Relaxed crystal structures

TiRu3O8 (Immm), relaxed in r2SCAN:
{"group": "Immm", "cell": {"a": 5.901, "b": 6.562, "c": 6.548}, "sites": [["Ti", "2a", 0, 0, 0], ["Ru", "2b", 0, 0.5, 0.5], ["Ru", "4f", 0.2579, 0.5, 0], ["O", "4g", 0, 0.3082, 0], ["O", "4h", 0, 0.2101, 0.5], ["O", "8m", 0.2402, 0, 0.2002]]}

TiIr3O8 (Immm), relaxed in r2SCAN:
{"group": "Immm", "cell": {"a": 6.205, "b": 6.386, "c": 6.43}, "sites": [["Ti", "2a", 0, 0, 0], ["Ir", "2b", 0, 0.5, 0.5], ["Ir", "4f", 0.2494, 0.5, 0], ["O", "4g", 0, 0.3066, 0], ["O", "4h", 0, 0.1944, 0.5], ["O", "8m", 0.2446, 0, 0.1942]]}

Co3TiO8 (Immm), relaxed in r2SCAN:
{"group": "Immm", "cell": {"a": 5.735, "b": 6.169, "c": 6.136}, "sites": [["Ti", "2a", 0, 0, 0], ["Co", "2b", 0, 0.5, 0.5], ["Co", "4f", 0.2451, 0.5, 0], ["O", "4g", 0, 0.3122, 0], ["O", "4h", 0, 0.195, 0.5], ["O", "8m", 0.2553, 0, 0.2017]]}

TiRu2O6 (P42/mnm), relaxed in r2SCAN:
{"group": "P4_2/mnm", "cell": {"a": 4.578, "c": 9.071}, "sites": [["Ti", "2a", 0, 0, 0], ["Ru", "4e", 0, 0, 0.331], ["O", "4f", 0.3049, 0.3049, 0], ["O", "8j", 0.3004, 0.3004, 0.3374]]}

TiRu2O6 (P21212), relaxed in r2SCAN:
{"group": "P2_12_12", "cell": {"a": 4.544, "b": 13.603, "c": 3.08}, "sites": [["Ti", "2a", 0, 0, 0.2016], ["Ru", "4c", 0.003, 0.3321, 0.2583], ["O", "4c", 0.1907, 0.7328, 0.7507], ["O", "4c", 0.1944, 0.0655, 0.746], ["O", "4c", 0.1959, 0.398, 0.7521]]}

TiRu2O6 (P21/c), relaxed in r2SCAN:
{"group": "P2_1/c", "cell": {"a": 7.59, "b": 4.574, "c": 5.468, "beta": 93.61}, "sites": [["Ti", "2a", 0, 0, 0], ["Ru", "4e", 0.3324, 0.0016, 0.3211], ["O", "4e", 0.0969, 0.2984, 0.7893], ["O", "4e", 0.4334, 0.3046, 0.126], ["O", "4e", 0.7691, 0.3013, 0.4792]]}

Co2TiO6 (P21/c), relaxed in r2SCAN:
{"group": "P2_1/c", "cell": {"a": 7.264, "b": 4.378, "c": 5.197, "beta": 93.51}, "sites": [["Ti", "2a", 0, 0, 0], ["Co", "4e", 0.3421, -0.0047, 0.3312], ["O", "4e", 0.1095, 0.3195, 0.8069], ["O", "4e", 0.4334, 0.3062, 0.1298], ["O", "4e", 0.7568, 0.2989, 0.4665]]}

Co3TiO8 (P21/c), relaxed in r2SCAN:
{"group": "P2_1/c", "cell": {"a": 9.677, "b": 4.358, "c": 5.156, "beta": 97.21}, "sites": [["Ti", "2a", 0, 0, 0], ["Co", "4e", 0.2594, -0.0033, 0.7576], ["Co", "2d", 0.5, 0, 0.5], ["O", "4e", 0.0826, 0.3231, 0.2184], ["O", "4e", 0.328, 0.3101, 0.978], ["O", "4e", 0.5695, 0.3153, 0.7186], ["O", "4e", 0.8148, 0.3027, 0.4673]]}

TiRuO4 (Cmmm), relaxed in SCAN:
{"group": "Cmmm", "cell": {"a": 6.447, "b": 6.414, "c": 3.048}, "sites": [["Ti", "2a", 0, 0, 0], ["Ru", "2c", 0.5, 0, 0.5], ["O", "4g", 0.3036, 0, 0], ["O", "4j", 0, 0.1941, 0.5]]}

TiRuO4 (P21/c), relaxed in r2SCAN:
{"group": "P2_1/c", "cell": {"a": 10.091, "b": 4.588, "c": 5.473, "beta": 96.12}, "sites": [["Ti", "4e", 0.122, 0.002, 0.8661], ["Ru", "4e", 0.3736, 0.0003, 0.6386], ["O", "4e", 0.1963, 0.2969, 0.111], ["O", "4e", 0.4497, 0.3038, 0.8579], ["O", "4e", 0.7029, 0.3003, 0.5849], ["O", "4e", 0.9517, 0.3053, 0.3518]]}

TiRu3O8 (P21/c), relaxed in r2SCAN:
{"group": "P2_1/c", "cell": {"a": 5.481, "b": 4.557, "c": 10.227, "beta": 97.44}, "sites": [["Ti", "2a", 0, 0, 0], ["Ru", "4e", 0.2485, 0.0043, 0.7536], ["Ru", "2d", 0.5, 0, 0.5], ["O", "4e", 0.2299, 0.3015, 0.0788], ["O", "4e", 0.4766, 0.3096, 0.8255], ["O", "4e", 0.7292, 0.3038, 0.571], ["O", "4e", 0.9729, 0.2977, 0.3281]]}

Co3TiO8 (P21/c), relaxed in r2SCANh:
{"group": "P2_1/c", "cell": {"a": 9.676, "b": 4.312, "c": 5.156, "beta": 97.23}, "sites": [["Ti", "2a", 0, 0, 0], ["Co", "4e", 0.2589, -0.0027, 0.7568], ["Co", "2d", 0.5, 0, 0.5], ["O", "4e", 0.084, 0.319, 0.2224], ["O", "4e", 0.3293, 0.3029, 0.9803], ["O", "4e", 0.5711, 0.3074, 0.724], ["O", "4e", 0.8165, 0.2958, 0.4725]]}
